Relaxed crystal structures

TlTa7O19 (P-6c2), relaxed in r2SCAN:
{"group": "P-6c2", "cell": {"a": 6.207, "c": 20.115}, "sites": [["Tl", "2a", 0, 0, 0], ["Ta", "2c", "1/3", "2/3", 0], ["Ta", "12l", 0.0266, 0.3328, 0.1563], ["O", "4g", 0, 0, 0.1379], ["O", "4h", "1/3", "2/3", 0.1639], ["O", "6k", 0.047, 0.3005, 0.25], ["O", "12l", 0.1009, 0.3756, 0.0564], ["O", "12l", 0.4213, 0.0878, 0.6532]]}

PbTa7O19 (P2), relaxed in r2SCAN:
{"group": "P2", "cell": {"a": 6.093, "b": 11.071, "c": 10.287, "beta": 101.46}, "sites": [["Pb", "1a", 0, -0.0081, 0], ["Pb", "1c", 0.5, 0.5026, 0], ["Ta", "1a", 0, 0.333, 0], ["Ta", "1c", 0.5, 0.8238, 0], ["Ta", "2e", 0.9744, 0.1676, 0.3115], ["Ta", "2e", 0.9302, 0.8442, 0.3128], ["Ta", "2e", 0.4357, 0.9882, 0.3103], ["Ta", "2e", 0.4762, 0.6668, 0.3144], ["Ta", "2e", 0.4326, 0.341, 0.3133], ["Ta", "2e", 0.9375, 0.4955, 0.3117], ["O", "2e", 0.0941, -0.0003, 0.2757], ["O", "2e", 0.5975, 0.4972, 0.2932], ["O", "2e", 0.1042, 0.3376, 0.3275], ["O", "2e", 0.6087, 0.8325, 0.3366], ["O", "2e", 0.2193, 0.7841, 0.3057], ["O", "2e", 0.3334, 0.1661, 0.3108], ["O", "2e", 0.717, 0.0477, 0.2859], ["O", "2e", 0.7103, 0.2766, 0.2991], ["O", "2e", 0.837, 0.6683, 0.3168], ["O", "2e", 0.2103, 0.5557, 0.2842], ["O", "1b", 0, 0.1564, 0.5], ["O", "1b", 0, 0.8786, 0.5], ["O", "1b", 0, 0.49, 0.5], ["O", "1d", 0.5, 0.9895, 0.5], ["O", "1d", 0.5, 0.6449, 0.5], ["O", "1d", 0.5, 0.3664, 0.5], ["O", "2e", 0.9469, 0.2091, 0.1161], ["O", "2e", 0.7983, 0.8455, 0.1175], ["O", "2e", 0.3798, 0.931, 0.1185], ["O", "2e", 0.4459, 0.674, 0.1112], ["O", "2e", 0.3069, 0.3671, 0.1135], ["O", "2e", 0.8427, 0.4601, 0.1092]]}

PbTa7O19 (C2), relaxed in r2SCAN:
{"group": "C2", "cell": {"a": 20.257, "b": 11.096, "c": 6.088, "beta": 95.83}, "sites": [["Pb", "2a", 0, 0.9923, 0], ["Pb", "2b", 0, 0.502, 0.5], ["Ta", "2a", 0, 0.3371, 0], ["Ta", "2b", 0, 0.8206, 0.5], ["Ta", "4c", 0.154, 0.1673, 0.18], ["Ta", "4c", 0.1542, 0.8386, 0.2215], ["Ta", "4c", 0.1527, 0.9924, 0.7152], ["Ta", "4c", 0.1587, 0.6668, 0.6799], ["Ta", "4c", 0.1589, 0.3448, 0.7263], ["Ta", "4c", 0.1582, 0.4914, 0.2198], ["O", "4c", 0.1371, -0.0021, 0.0436], ["O", "4c", 0.1485, 0.4985, 0.5488], ["O", "4c", 0.165, 0.3361, 0.0605], ["O", "4c", 0.1666, 0.8336, 0.5581], ["O", "4c", 0.1493, 0.7778, 0.933], ["O", "4c", 0.1534, 0.1678, 0.8216], ["O", "4c", 0.1382, 0.0537, 0.4267], ["O", "4c", 0.1528, 0.2811, 0.4394], ["O", "4c", 0.1597, 0.6662, 0.3215], ["O", "4c", 0.1461, 0.5507, 0.9305], ["O", "4c", 0.2477, 0.151, 0.2437], ["O", "4c", 0.2484, 0.8714, 0.241], ["O", "4c", 0.253, 0.49, 0.2519], ["O", "4c", 0.0574, 0.2121, 0.1128], ["O", "4c", 0.0577, 0.8421, 0.2573], ["O", "4c", 0.0582, 0.9296, 0.6788], ["O", "4c", 0.0564, 0.672, 0.6077], ["O", "4c", 0.0572, 0.3709, 0.7504], ["O", "4c", 0.056, 0.4609, 0.2117]]}

EuTa7O19 (P-6c2), relaxed in r2SCAN:
{"group": "P-6c2", "cell": {"a": 6.225, "c": 19.919}, "sites": [["Eu", "2a", 0, 0, 0], ["Ta", "2c", "1/3", "2/3", 0], ["Ta", "12l", 0.0264, 0.3339, 0.1558], ["O", "4g", 0, 0, 0.1312], ["O", "4h", "1/3", "2/3", 0.1667], ["O", "6k", 0.0445, 0.2902, 0.25], ["O", "12l", 0.0953, 0.383, 0.0563], ["O", "12l", 0.4205, 0.0873, 0.6536]]}

TlPa7O19 (P-6c2), relaxed in r2SCAN:
{"group": "P-6c2", "cell": {"a": 6.824, "c": 20.722}, "sites": [["Tl", "2a", 0, 0, 0], ["Pa", "2c", "1/3", "2/3", 0], ["Pa", "12l", 0.0214, 0.3327, 0.1491], ["O", "4g", 0, 0, 0.1333], ["O", "4h", "1/3", "2/3", 0.118], ["O", "6k", 0.0609, 0.3424, 0.25], ["O", "12l", 0.0449, 0.3404, 0.045], ["O", "12l", 0.4007, 0.0647, 0.6543]]}

EuTa7O19 (P6322), relaxed in r2SCAN:
{"group": "P6_322", "cell": {"a": 6.237, "c": 19.967}, "sites": [["Eu", "2c", "1/3", "2/3", 0.25], ["Ta", "2d", "1/3", "2/3", 0.75], ["Ta", "12i", 0.3595, 0.0023, 0.4052], ["O", "4f", "1/3", "2/3", 0.3842], ["O", "4f", "1/3", "2/3", 0.9087], ["O", "6g", 0.6013, 0, 0], ["O", "12i", 0.4261, 0.0477, 0.3056], ["O", "12i", 0.2438, 0.2464, 0.4036]]}

EuTa7O19 (P321), relaxed in r2SCAN:
{"group": "P321", "cell": {"a": 6.228, "c": 20.01}, "sites": [["Eu", "2d", "1/3", "2/3", 0.1543], ["Ta", "2d", "1/3", "2/3", 0.8422], ["Ta", "6g", 0.3592, -0.001, 0.3109], ["Ta", "3f", 0.361, 0, 0.5], ["Ta", "3e", 0.6434, 0, 0], ["O", "6g", 0.4247, 0.0463, 0.2074], ["O", "6g", 0.9463, 0.5659, 0.0951], ["O", "6g", 0.2474, 0.2473, 0.3061], ["O", "6g", 0.3779, 0.9676, 0.4026], ["O", "2d", "1/3", "2/3", 0.2839], ["O", "2d", "1/3", "2/3", 0.6855], ["O", "2d", "1/3", "2/3", 0.5105], ["O", "2d", "1/3", "2/3", 0.0225], ["O", "3f", 0.7541, 0, 0.5], ["O", "3e", 0.2451, 0, 0]]}
